Relaxed structures from a DFT study of Zr at the Σ5 (001) twist grain boundary in fcc Rh

They can include metastable forms and reference structures, such as a clean host or a free molecule. Learned potentials proposed many of the starting structures, and made any amorphous part.

A periodic cell (Rh149Zr), relaxed in r2SCAN with the first 20 atoms held:
150
Lattice="6.0093 6.0093 0 -6.0093 6.0093 0 -1.7949 2.9904 29.013" pbc="T T T"
Rh 1.199 3.612 0.053
Rh 1.199 9.621 0.053
Rh -1.803 6.61 1.849
Rh 4.206 6.611 1.849
Rh 0.623 1.818 2.097
Rh -0.586 4.186 2.097
Rh -4.228 5.393 2.096
Rh 1.781 5.392 2.096
Rh 0.623 7.827 2.097
Rh -3.02 9.035 2.098
Rh 2.989 9.035 2.098
Rh -0.586 10.195 2.097
Rh -1.814 4.178 28.816
Rh -4.18 5.386 28.814
Rh -3.021 7.82 28.818
Rh 2.988 7.82 28.818
Rh -5.389 9.029 28.817
Rh 0.62 9.029 28.817
Rh -1.814 10.187 28.816
Rh -4.18 11.394 28.814
Rh -1.204 2.385 3.909
Rh 1.205 3.6 3.95
Rh -2.398 4.815 3.912
Rh 3.61 4.815 3.912
Rh -0.011 6.005 3.913
Rh -3.593 7.199 3.911
Rh 2.417 7.199 3.911
Rh -1.204 8.392 3.908
Rh 1.204 9.608 3.949
Rh -0.012 12.015 3.912
Rh 0.602 1.782 5.82
Rh -0.605 4.195 5.821
Rh -4.201 5.403 5.824
Rh 1.808 5.402 5.826
Rh -1.798 6.595 5.821
Rh 4.209 6.597 5.819
Rh 0.604 7.791 5.82
Rh -2.995 8.996 5.818
Rh 3.016 8.999 5.818
Rh -0.606 10.204 5.817
Rh -1.191 2.384 7.716
Rh 1.2 3.586 7.722
Rh -2.406 4.783 7.719
Rh 0.004 5.99 7.719
Rh -3.595 7.197 7.717
Rh 2.413 7.197 7.716
Rh -1.189 8.392 7.712
Rh 1.2 9.597 7.717
Rh -2.404 10.792 7.715
Rh 0.004 11.998 7.714
Rh -0.597 4.187 9.62
Rh -4.206 5.383 9.615
Rh 1.813 5.382 9.613
Rh -1.801 6.578 9.613
Rh 4.21 6.571 9.604
Rh -5.394 7.782 9.613
Rh 0.615 7.789 9.615
Rh -2.995 8.988 9.61
Rh 2.997 8.992 9.615
Rh -0.592 10.196 9.616
Rh -1.214 2.331 11.463
Rh 1.238 3.58 11.507
Rh -2.438 4.787 11.513
Rh 0.024 5.984 11.511
Rh -3.605 7.173 11.529
Rh 2.41 7.168 11.528
Rh -1.198 8.378 11.498
Rh 1.208 9.597 11.539
Rh -2.387 10.784 11.52
Rh 0.025 11.982 11.538
Rh -0.612 4.141 13.234
Rh -5.417 7.817 13.341
Rh 0.584 7.786 13.342
Rh -1.765 6.569 13.355
Rh 4.242 6.6 13.36
Rh -2.976 8.958 13.36
Rh 3.02 8.958 13.367
Rh -0.613 10.164 13.367
Rh 1.839 5.38 13.549
Rh -4.199 5.394 13.597
Rh -1.227 2.398 15.41
Rh -1.143 8.378 15.41
Zr -0.022 4.904 15.515
Rh -2.494 6.068 15.68
Rh -4.84 7.257 15.664
Rh 1.285 7.272 15.654
Rh -3.584 9.638 15.663
Rh 2.417 9.712 15.654
Rh 0.012 10.865 15.658
Rh -2.437 11.98 15.66
Rh -1.81 4.231 17.501
Rh 1.801 5.433 17.529
Rh -4.223 5.451 17.537
Rh -0.605 6.669 17.499
Rh -3.007 7.848 17.503
Rh 3.028 7.846 17.492
Rh -5.434 9.041 17.485
Rh 0.602 9.041 17.481
Rh -1.798 10.219 17.491
Rh -0.617 12.661 17.485
Rh -1.199 2.434 19.402
Rh -0.012 4.83 19.39
Rh -2.393 6.034 19.4
Rh -4.806 7.22 19.429
Rh 1.196 7.239 19.395
Rh -1.213 8.461 19.42
Rh -3.616 9.636 19.399
Rh 2.381 9.624 19.416
Rh -0.016 10.838 19.405
Rh -2.381 12.054 19.414
Rh -1.808 4.224 21.295
Rh -4.208 5.429 21.301
Rh 1.799 5.429 21.299
Rh -0.597 6.629 21.3
Rh -3.005 7.824 21.301
Rh 3.002 7.824 21.298
Rh -5.41 9.038 21.296
Rh 0.602 9.035 21.3
Rh -1.812 10.232 21.299
Rh -0.603 12.638 21.305
Rh 0.006 4.819 23.197
Rh -2.402 6.015 23.198
Rh -4.81 7.231 23.197
Rh 1.202 7.23 23.199
Rh -7.218 8.425 23.194
Rh -1.206 8.423 23.193
Rh -3.606 9.626 23.196
Rh 2.404 9.63 23.193
Rh 0.005 10.828 23.202
Rh -2.405 12.023 23.199
Rh -1.793 4.215 25.091
Rh -4.208 5.424 25.093
Rh -0.6 6.617 25.09
Rh -3.002 7.811 25.094
Rh 3.008 7.811 25.095
Rh -5.417 9.017 25.093
Rh 0.596 9.018 25.093
Rh -1.792 10.221 25.094
Rh -4.207 11.43 25.092
Rh -0.603 12.625 25.09
Rh -0.001 4.821 27.002
Rh -2.388 6.013 27.002
Rh -4.819 7.207 27.002
Rh 1.191 7.206 27.003
Rh -7.205 8.4 27.003
Rh -1.195 8.399 27.003
Rh -3.603 9.613 26.964
Rh 2.407 9.615 26.965
Rh -0.001 10.831 27.005
Rh -2.388 12.022 27.002

A periodic cell (Rh149Zr), relaxed in r2SCAN with the first 20 atoms held:
150
Lattice="6.0093 6.0093 0 -6.0093 6.0093 0 -1.7949 2.9904 29.013" pbc="T T T"
Rh 1.199 3.612 0.053
Rh 1.199 9.621 0.053
Rh -1.803 6.61 1.849
Rh 4.206 6.611 1.849
Rh 0.623 1.818 2.097
Rh -0.586 4.186 2.097
Rh -4.228 5.393 2.096
Rh 1.781 5.392 2.096
Rh 0.623 7.827 2.097
Rh -3.02 9.035 2.098
Rh 2.989 9.035 2.098
Rh -0.586 10.195 2.097
Rh -1.814 4.178 28.816
Rh -4.18 5.386 28.814
Rh -3.021 7.82 28.818
Rh 2.988 7.82 28.818
Rh -5.389 9.029 28.817
Rh 0.62 9.029 28.817
Rh -1.814 10.187 28.816
Rh -4.18 11.394 28.814
Rh -1.199 2.392 3.909
Rh -2.393 4.823 3.911
Rh 3.616 4.823 3.912
Rh -0.005 6.014 3.912
Rh -3.587 7.208 3.911
Rh 2.422 7.207 3.911
Rh -1.2 8.402 3.909
Rh 1.209 9.617 3.949
Rh -0.005 12.023 3.912
Rh 1.21 3.608 3.95
Rh 0.614 1.799 5.82
Rh -0.595 4.213 5.821
Rh -4.19 5.419 5.824
Rh 1.82 5.419 5.825
Rh -1.79 6.614 5.82
Rh 4.222 6.612 5.819
Rh 0.612 7.807 5.819
Rh -2.984 9.015 5.82
Rh 3.025 9.014 5.817
Rh -0.596 10.22 5.82
Rh -1.175 2.41 7.712
Rh 1.216 3.611 7.723
Rh -2.392 4.807 7.714
Rh 0.02 6.013 7.716
Rh -3.58 7.222 7.72
Rh 2.43 7.223 7.717
Rh -1.176 8.418 7.716
Rh 1.217 9.62 7.717
Rh -2.39 10.817 7.718
Rh 0.02 12.024 7.716
Rh -0.579 4.222 9.615
Rh -4.18 5.411 9.615
Rh 1.83 5.421 9.613
Rh -1.78 6.604 9.61
Rh 4.233 6.621 9.605
Rh -5.375 7.815 9.618
Rh 0.64 7.816 9.609
Rh -2.984 9.02 9.62
Rh 3.026 9.026 9.617
Rh -0.572 10.231 9.613
Rh -1.168 2.41 11.497
Rh 1.23 3.631 11.514
Rh -2.383 4.814 11.536
Rh 0.043 6.018 11.53
Rh -3.583 7.174 11.513
Rh 2.438 7.226 11.519
Rh -1.131 8.403 11.464
Rh 1.241 9.64 11.54
Rh -2.377 10.854 11.505
Rh 0.037 12.021 11.529
Rh -2.939 9.003 13.233
Rh -0.572 4.192 13.342
Rh -0.605 10.21 13.34
Rh -1.748 6.625 13.368
Rh 4.261 6.64 13.36
Rh -5.366 7.852 13.356
Rh 0.613 7.852 13.363
Rh 3.059 9.002 13.366
Rh -4.191 5.415 13.595
Rh 1.833 5.446 13.55
Rh -1.173 2.446 15.411
Rh -1.198 8.379 15.41
Zr -3.707 9.582 15.513
Rh -0.07 4.875 15.661
Rh -2.505 6.012 15.655
Rh -4.868 7.11 15.676
Rh 1.238 7.161 15.656
Rh 2.35 9.616 15.654
Rh -0.05 10.776 15.669
Rh -2.43 12.025 15.664
Rh -1.837 4.193 17.481
Rh -4.253 5.379 17.537
Rh 1.773 5.393 17.528
Rh -0.638 6.622 17.491
Rh -3.033 7.795 17.501
Rh 2.995 7.806 17.491
Rh -5.471 8.997 17.502
Rh 0.558 8.984 17.485
Rh -1.835 10.176 17.484
Rh -0.64 12.606 17.503
Rh -1.254 2.379 19.421
Rh -0.033 4.79 19.392
Rh -2.416 5.976 19.415
Rh -4.835 7.208 19.403
Rh 1.163 7.221 19.415
Rh -1.236 8.403 19.401
Rh -3.632 9.592 19.39
Rh 2.379 9.588 19.405
Rh -0.015 10.806 19.427
Rh -2.428 11.998 19.399
Rh -1.827 4.196 21.299
Rh -4.231 5.396 21.302
Rh 1.779 5.394 21.299
Rh -0.617 6.596 21.302
Rh -3.025 7.794 21.296
Rh 2.985 7.79 21.299
Rh -5.431 9.005 21.296
Rh 0.577 9 21.301
Rh -1.83 10.203 21.295
Rh -0.617 12.607 21.305
Rh -0.011 4.796 23.198
Rh -2.421 5.992 23.195
Rh -4.823 7.206 23.199
Rh 1.188 7.203 23.198
Rh -7.231 8.403 23.193
Rh -1.224 8.4 23.193
Rh -3.621 9.603 23.195
Rh 2.389 9.601 23.199
Rh -0.011 10.802 23.198
Rh -2.418 12.001 23.199
Rh -1.804 4.199 25.092
Rh -4.22 5.406 25.093
Rh -0.612 6.6 25.095
Rh -3.013 7.794 25.09
Rh 2.999 7.795 25.093
Rh -5.426 9.002 25.092
Rh 0.584 8.999 25.093
Rh -1.803 10.205 25.092
Rh -4.218 11.415 25.092
Rh -0.612 12.609 25.094
Rh -0.006 4.813 27.003
Rh -2.395 6.005 27.001
Rh -4.824 7.198 27.004
Rh 1.187 7.198 27.003
Rh -7.209 8.391 27.003
Rh -1.201 8.39 27.004
Rh -3.608 9.605 26.963
Rh 2.402 9.606 26.966
Rh -0.006 10.821 27.003
Rh -2.393 12.014 27.002

A periodic cell (Rh149Zr), relaxed in r2SCAN with the first 20 atoms held:
150
Lattice="6.0093 6.0093 0 -6.0093 6.0093 0 -1.7949 2.9904 29.013" pbc="T T T"
Rh 1.199 3.612 0.053
Rh 1.199 9.621 0.053
Rh -1.803 6.61 1.849
Rh 4.206 6.611 1.849
Rh 0.623 1.818 2.097
Rh -0.586 4.186 2.097
Rh -4.228 5.393 2.096
Rh 1.781 5.392 2.096
Rh 0.623 7.827 2.097
Rh -3.02 9.035 2.098
Rh 2.989 9.035 2.098
Rh -0.586 10.195 2.097
Rh -1.814 4.178 28.816
Rh -4.18 5.386 28.814
Rh -3.021 7.82 28.818
Rh 2.988 7.82 28.818
Rh -5.389 9.029 28.817
Rh 0.62 9.029 28.817
Rh -1.814 10.187 28.816
Rh -4.18 11.394 28.814
Rh -1.205 2.391 3.904
Rh -2.398 4.822 3.912
Rh 3.609 4.822 3.911
Rh -0.013 6.013 3.911
Rh -3.594 7.206 3.911
Rh 2.414 7.209 3.913
Rh -1.206 8.399 3.907
Rh 1.203 9.615 3.949
Rh -0.016 12.021 3.913
Rh 1.204 3.603 3.951
Rh 0.6 1.794 5.819
Rh -0.606 4.209 5.819
Rh -4.204 5.416 5.821
Rh 1.806 5.417 5.822
Rh -1.802 6.611 5.824
Rh 4.206 6.61 5.82
Rh 0.598 7.805 5.823
Rh -2.995 9.012 5.823
Rh 3.013 9.013 5.818
Rh -0.609 10.217 5.822
Rh -1.195 2.404 7.72
Rh 1.176 3.617 7.704
Rh -2.42 4.783 7.701
Rh 0 6.012 7.721
Rh -3.596 7.218 7.721
Rh 2.431 7.208 7.702
Rh -1.196 8.414 7.727
Rh 1.194 9.615 7.723
Rh -2.409 10.81 7.72
Rh 0.011 12.038 7.702
Rh -0.587 4.215 9.618
Rh -4.206 5.41 9.619
Rh 1.803 5.41 9.62
Rh -1.804 6.593 9.605
Rh 4.194 6.604 9.613
Rh -5.4 7.8 9.618
Rh 0.618 7.812 9.61
Rh -3.022 9.017 9.61
Rh 2.998 9.028 9.619
Rh -0.6 10.234 9.611
Rh -1.202 2.404 11.484
Rh 1.229 3.568 11.532
Rh -2.362 4.836 11.53
Rh 2.378 7.249 11.53
Rh -0.038 11.995 11.53
Rh 0.05 5.994 11.56
Rh -3.622 7.162 11.56
Zr -1.201 8.414 11.563
Rh 1.221 9.665 11.562
Rh -2.449 10.837 11.559
Rh -0.585 4.162 13.358
Rh -1.77 6.552 13.41
Rh 4.191 6.658 13.358
Rh -5.454 7.8 13.358
Rh 0.661 7.847 13.41
Rh -3.061 8.982 13.407
Rh 3.053 9.029 13.356
Rh -0.633 10.278 13.41
Rh -4.204 5.408 13.621
Rh 1.804 5.408 13.621
Rh -1.197 2.395 15.428
Rh -1.196 8.404 15.404
Rh 0.015 4.825 15.663
Rh -2.425 5.99 15.71
Rh -4.773 7.191 15.656
Rh 1.218 7.173 15.706
Rh -3.611 9.634 15.708
Rh 2.38 9.615 15.659
Rh 0.033 10.816 15.711
Rh -2.406 11.981 15.661
Rh -1.798 4.177 17.486
Rh -4.2 5.399 17.533
Rh 1.809 5.399 17.533
Rh -0.603 6.613 17.501
Rh -2.988 7.812 17.501
Rh 3.029 7.803 17.486
Rh -5.421 9.004 17.486
Rh 0.596 8.995 17.502
Rh -1.79 10.194 17.501
Rh -0.594 12.629 17.485
Rh -1.195 2.394 19.404
Rh -0.005 4.795 19.404
Rh -2.391 6 19.405
Rh -4.805 7.21 19.405
Rh 1.208 7.208 19.407
Rh -1.195 8.403 19.41
Rh -3.6 9.599 19.405
Rh 2.413 9.597 19.404
Rh -0.003 10.808 19.405
Rh -2.389 12.013 19.403
Rh -1.803 4.197 21.299
Rh -4.201 5.4 21.302
Rh 1.808 5.4 21.302
Rh -0.588 6.601 21.304
Rh -2.999 7.796 21.299
Rh 3.011 7.797 21.299
Rh -5.405 9.011 21.299
Rh 0.605 9.012 21.299
Rh -1.804 10.208 21.299
Rh -0.589 12.612 21.303
Rh 0.011 4.799 23.198
Rh -2.397 5.995 23.198
Rh -4.803 7.209 23.198
Rh 1.206 7.21 23.198
Rh -7.212 8.404 23.194
Rh -1.203 8.404 23.194
Rh -3.601 9.605 23.195
Rh 2.409 9.606 23.195
Rh 0.01 10.808 23.198
Rh -2.398 12.005 23.199
Rh -1.789 4.2 25.093
Rh -4.204 5.408 25.093
Rh -0.597 6.602 25.09
Rh -2.998 7.797 25.091
Rh 3.011 7.797 25.091
Rh -5.412 9.003 25.093
Rh 0.598 9.003 25.093
Rh -1.789 10.209 25.093
Rh -4.204 11.418 25.093
Rh -0.598 12.612 25.09
Rh 0.001 4.814 27.003
Rh -2.387 6.006 27.002
Rh -4.816 7.199 27.002
Rh 1.193 7.199 27.002
Rh -7.203 8.392 27.004
Rh -1.194 8.392 27.003
Rh -3.601 9.606 26.964
Rh 2.408 9.607 26.964
Rh 0.001 10.823 27.003
Rh -2.387 12.015 27.001

A slab (Rh149Zr), relaxed in r2SCAN with the first 20 atoms held:
150
Lattice="6.0093 6.0093 0 -6.0093 6.0093 0 0 0 39.71" pbc="T T F"
Rh 0.605 3.029 19.661
Rh -1.831 4.188 19.656
Rh 4.178 4.187 19.656
Rh -4.195 5.39 19.652
Rh 1.814 5.39 19.652
Rh -3.036 7.826 19.664
Rh 2.973 7.825 19.664
Rh 0.605 9.038 19.661
Rh -0.605 6.606 19.913
Rh 5.404 6.606 19.913
Rh -3.582 3.59 21.702
Rh 2.427 3.589 21.702
Rh -1.147 4.804 21.945
Rh -2.357 7.175 21.948
Rh 3.652 7.175 21.948
Rh -1.147 10.813 21.945
Rh 0.012 2.368 21.956
Rh -4.791 6.016 21.954
Rh 1.218 6.016 21.954
Rh 0.012 8.377 21.956
Zr -1.213 8.413 6.219
Rh 1.219 1.235 6.481
Rh -1.212 2.403 6.511
Rh 2.374 3.627 6.474
Rh -0.039 4.833 6.481
Rh -2.435 5.984 6.473
Rh 3.624 5.983 6.481
Rh 1.21 7.188 6.474
Rh 2.365 9.581 6.481
Rh 0.012 10.843 6.473
Rh -0.597 0.604 8.319
Rh 0.589 3.017 8.319
Rh -1.828 4.203 8.319
Rh -4.217 5.408 8.329
Rh 1.792 5.408 8.333
Rh -0.625 6.623 8.292
Rh -2.998 7.825 8.291
Rh 2.997 7.799 8.319
Rh 0.575 9.001 8.291
Rh -1.799 10.202 8.292
Rh 1.176 1.189 10.235
Rh -1.211 2.403 10.222
Rh -3.601 3.616 10.233
Rh 2.399 3.6 10.215
Rh -0.002 4.791 10.235
Rh -2.409 6.017 10.215
Rh 3.587 6.025 10.234
Rh 1.186 7.215 10.217
Rh -1.211 8.413 10.203
Rh -0.016 10.809 10.215
Rh 0.589 3.007 12.127
Rh -1.815 4.205 12.126
Rh 4.2 4.206 12.12
Rh -4.217 5.409 12.127
Rh 1.793 5.409 12.127
Rh -0.614 6.61 12.124
Rh 5.401 6.611 12.131
Rh -3.015 7.814 12.12
Rh 2.996 7.807 12.126
Rh 0.59 9.011 12.121
Rh 1.193 1.21 14.024
Rh -1.218 2.403 14.028
Rh 2.393 3.606 14.021
Rh -0.008 4.809 14.025
Rh -2.415 6.003 14.024
Rh 3.599 6.001 14.025
Rh 1.192 7.216 14.024
Rh -1.218 8.412 14.025
Rh 2.392 9.612 14.021
Rh -0.003 10.816 14.025
Rh 0.582 3.004 15.924
Rh -1.807 4.206 15.924
Rh 4.206 4.209 15.922
Rh -4.218 5.416 15.927
Rh 1.791 5.416 15.927
Rh -0.613 6.609 15.922
Rh 5.4 6.612 15.924
Rh -3.013 7.806 15.923
Rh 2.997 7.802 15.925
Rh 0.583 9.009 15.923
Rh 1.18 1.199 17.841
Rh -1.208 2.391 17.841
Rh 2.393 3.603 17.801
Rh -0.016 4.82 17.837
Rh -2.4 6.014 17.84
Rh 3.611 6.013 17.839
Rh 1.178 7.207 17.842
Rh -1.208 8.401 17.839
Rh 2.392 9.611 17.8
Rh -0.014 10.828 17.838
Rh -0.57 0.582 23.809
Rh -1.785 2.992 23.771
Rh 0.644 4.186 23.771
Rh -2.976 5.379 23.77
Rh 3.033 5.38 23.77
Rh -0.57 6.591 23.809
Rh -4.171 7.808 23.774
Rh 1.838 7.808 23.773
Rh -1.785 9.001 23.771
Rh 0.644 10.196 23.771
Rh 0.032 2.395 25.684
Rh -3.574 3.589 25.685
Rh 2.436 3.589 25.685
Rh -1.173 4.783 25.684
Rh -4.769 5.99 25.684
Rh 1.241 5.99 25.684
Rh -2.379 7.196 25.685
Rh 3.63 7.196 25.685
Rh 0.032 8.404 25.684
Rh -1.173 10.792 25.684
Rh -0.57 0.584 27.583
Rh -1.772 2.982 27.58
Rh 0.632 4.195 27.58
Rh -2.968 5.391 27.58
Rh 3.041 5.391 27.58
Rh -0.57 6.593 27.583
Rh -4.181 7.795 27.58
Rh 1.828 7.795 27.58
Rh -1.772 8.991 27.58
Rh 0.632 10.205 27.58
Rh 0.031 2.387 29.491
Rh -3.574 3.589 29.487
Rh 2.435 3.589 29.487
Rh -1.171 4.79 29.491
Rh -4.775 5.992 29.492
Rh 1.234 5.992 29.492
Rh -2.374 7.194 29.492
Rh 3.636 7.194 29.492
Rh 0.031 8.396 29.491
Rh -1.171 10.799 29.491
Rh -0.57 0.584 31.397
Rh -1.772 2.989 31.395
Rh 0.632 4.188 31.395
Rh -2.975 5.391 31.395
Rh 3.035 5.391 31.395
Rh -0.57 6.593 31.397
Rh -4.174 7.795 31.395
Rh 1.835 7.795 31.395
Rh -1.772 8.998 31.395
Rh 0.632 10.198 31.395
Rh 0.031 2.387 33.216
Rh -3.575 3.589 33.217
Rh 2.435 3.589 33.217
Rh -1.171 4.79 33.216
Rh -4.777 5.992 33.217
Rh 1.233 5.992 33.217
Rh -2.372 7.195 33.217
Rh 3.637 7.195 33.217
Rh 0.031 8.396 33.216
Rh -1.171 10.8 33.216

A slab (Rh149Zr), relaxed in r2SCAN with the first 20 atoms held:
150
Lattice="6.0093 6.0093 0 -6.0093 6.0093 0 0 0 39.71" pbc="T T F"
Rh 0.605 3.029 19.661
Rh -1.831 4.188 19.656
Rh 4.178 4.187 19.656
Rh -4.195 5.39 19.652
Rh 1.814 5.39 19.652
Rh -3.036 7.826 19.664
Rh 2.973 7.825 19.664
Rh 0.605 9.038 19.661
Rh -0.605 6.606 19.913
Rh 5.404 6.606 19.913
Rh -3.582 3.59 21.702
Rh 2.427 3.589 21.702
Rh -1.147 4.804 21.945
Rh -2.357 7.175 21.948
Rh 3.652 7.175 21.948
Rh -1.147 10.813 21.945
Rh 0.012 2.368 21.956
Rh -4.791 6.016 21.954
Rh 1.218 6.016 21.954
Rh 0.012 8.377 21.956
Rh 1.191 1.201 6.488
Rh -1.213 2.403 6.488
Rh 2.393 3.604 6.489
Rh -0.011 4.806 6.488
Rh -2.414 6.008 6.488
Rh 3.595 6.008 6.488
Rh 1.191 7.21 6.488
Rh -1.213 8.412 6.488
Rh 2.393 9.614 6.489
Rh -0.011 10.816 6.488
Rh 0.59 3.003 8.31
Rh -1.814 4.206 8.309
Rh 4.195 4.206 8.309
Rh -4.217 5.407 8.31
Rh 1.792 5.407 8.31
Rh -0.612 6.609 8.31
Rh 5.398 6.609 8.31
Rh -3.015 7.811 8.31
Rh 2.994 7.811 8.31
Rh 0.591 9.013 8.31
Rh 1.191 1.2 10.217
Rh -1.212 2.403 10.217
Rh 2.393 3.605 10.215
Rh -0.012 4.806 10.217
Rh -2.414 6.01 10.217
Rh 3.595 6.01 10.217
Rh 1.191 7.209 10.217
Rh -1.212 8.412 10.217
Rh 2.393 9.614 10.215
Rh -0.012 10.816 10.217
Rh 0.589 3.004 12.125
Rh -1.813 4.206 12.125
Rh 4.197 4.205 12.125
Rh -4.217 5.408 12.125
Rh 1.792 5.408 12.125
Rh -0.612 6.609 12.13
Rh 5.398 6.609 12.13
Rh -3.015 7.81 12.125
Rh 2.994 7.81 12.125
Rh 0.589 9.013 12.125
Rh 1.192 1.207 14.024
Rh -1.218 2.402 14.024
Rh 2.393 3.605 14.021
Rh -0.005 4.807 14.024
Rh -2.415 6.002 14.024
Rh 3.595 6.002 14.024
Rh 1.191 7.216 14.024
Rh -1.218 8.412 14.024
Rh 2.393 9.614 14.021
Rh -0.005 10.816 14.024
Rh 0.582 3.001 15.923
Rh -1.805 4.207 15.922
Rh 4.204 4.207 15.922
Rh -4.219 5.416 15.923
Rh 1.791 5.416 15.923
Rh -0.612 6.61 15.922
Rh 5.398 6.61 15.921
Rh -3.013 7.804 15.923
Rh 2.997 7.804 15.923
Rh 0.582 9.011 15.922
Rh 1.179 1.197 17.841
Rh -1.208 2.391 17.84
Rh 2.392 3.603 17.8
Rh -0.015 4.819 17.837
Rh -2.4 6.013 17.839
Rh 3.609 6.013 17.839
Rh 1.179 7.207 17.841
Rh -1.208 8.4 17.84
Rh 2.392 9.612 17.8
Rh -0.015 10.829 17.837
Rh -0.57 0.582 23.806
Rh -1.783 2.992 23.773
Rh 0.644 4.187 23.772
Rh -2.976 5.38 23.77
Rh 3.032 5.381 23.771
Rh -0.57 6.591 23.809
Rh -4.171 7.807 23.775
Rh 1.838 7.808 23.774
Rh -1.784 9 23.771
Rh 0.643 10.195 23.773
Rh 0.034 2.394 25.686
Rh -3.573 3.589 25.684
Rh 2.436 3.589 25.685
Rh -1.173 4.784 25.688
Rh -4.769 5.987 25.686
Rh 1.241 5.989 25.688
Rh -2.379 7.196 25.689
Rh 3.631 7.198 25.686
Rh 0.033 8.403 25.688
Rh -1.175 10.793 25.686
Rh -0.569 0.584 27.594
Rh -1.78 2.963 27.569
Rh 0.634 4.198 27.586
Rh -2.965 5.391 27.587
Rh 3.06 5.383 27.569
Rh -0.569 6.593 27.596
Rh -4.199 7.804 27.569
Rh 1.826 7.796 27.586
Rh -1.772 8.988 27.586
Rh 0.642 10.223 27.569
Rh 0.043 2.386 29.502
Rh -3.574 3.588 29.498
Rh 2.435 3.588 29.498
Rh -1.169 4.781 29.483
Rh -4.776 5.98 29.502
Rh 1.244 5.994 29.484
Rh -2.382 7.193 29.484
Rh 3.638 7.206 29.502
Rh 0.03 8.405 29.483
Rh -1.182 10.8 29.502
Rh -0.569 0.584 31.395
Rh -1.729 3.025 31.412
Rh 0.653 4.167 31.414
Rh -2.996 5.37 31.415
Rh 3 5.433 31.413
Rh -4.139 7.753 31.413
Rh 1.858 7.816 31.415
Rh -1.792 9.02 31.414
Rh 0.591 10.162 31.412
Zr -0.569 6.593 31.525
Rh 0.062 2.361 33.231
Rh -3.574 3.588 33.24
Rh 2.435 3.588 33.239
Rh 4.809 4.816 33.231
Rh -4.803 5.962 33.231
Rh 3.665 7.224 33.231
Rh -1.17 4.741 33.314
Rh 1.283 5.991 33.316
Rh -2.421 7.195 33.316
Rh 0.032 8.445 33.314
